Relaxed surfaces of NiTe2 (P-3m1)

Miller indices refer to the conventional cell with roughly a = 3.9 Å, c = 5.3 Å. A slab's termination, or an adsorbate's site, needn't be the most stable one. Unless it was free, the lattice is the bulk crystal's, which may come from another functional.

A (0001) slab (3 Ni and 6 Te atoms), relaxed in r2SCAN+rVV10:
9
Lattice="3.8497 0 0 -1.9248 3.3339 0 0 0 27.4362" pbc="T T F"
Te 1.925 1.111 7.141
Ni 0 0 8.461
Te 0 2.223 9.748
Te 1.925 1.111 12.407
Ni 0 0 13.718
Te 0 2.223 15.029
Te 1.925 1.111 17.688
Ni 0 0 18.976
Te 0 2.223 20.295
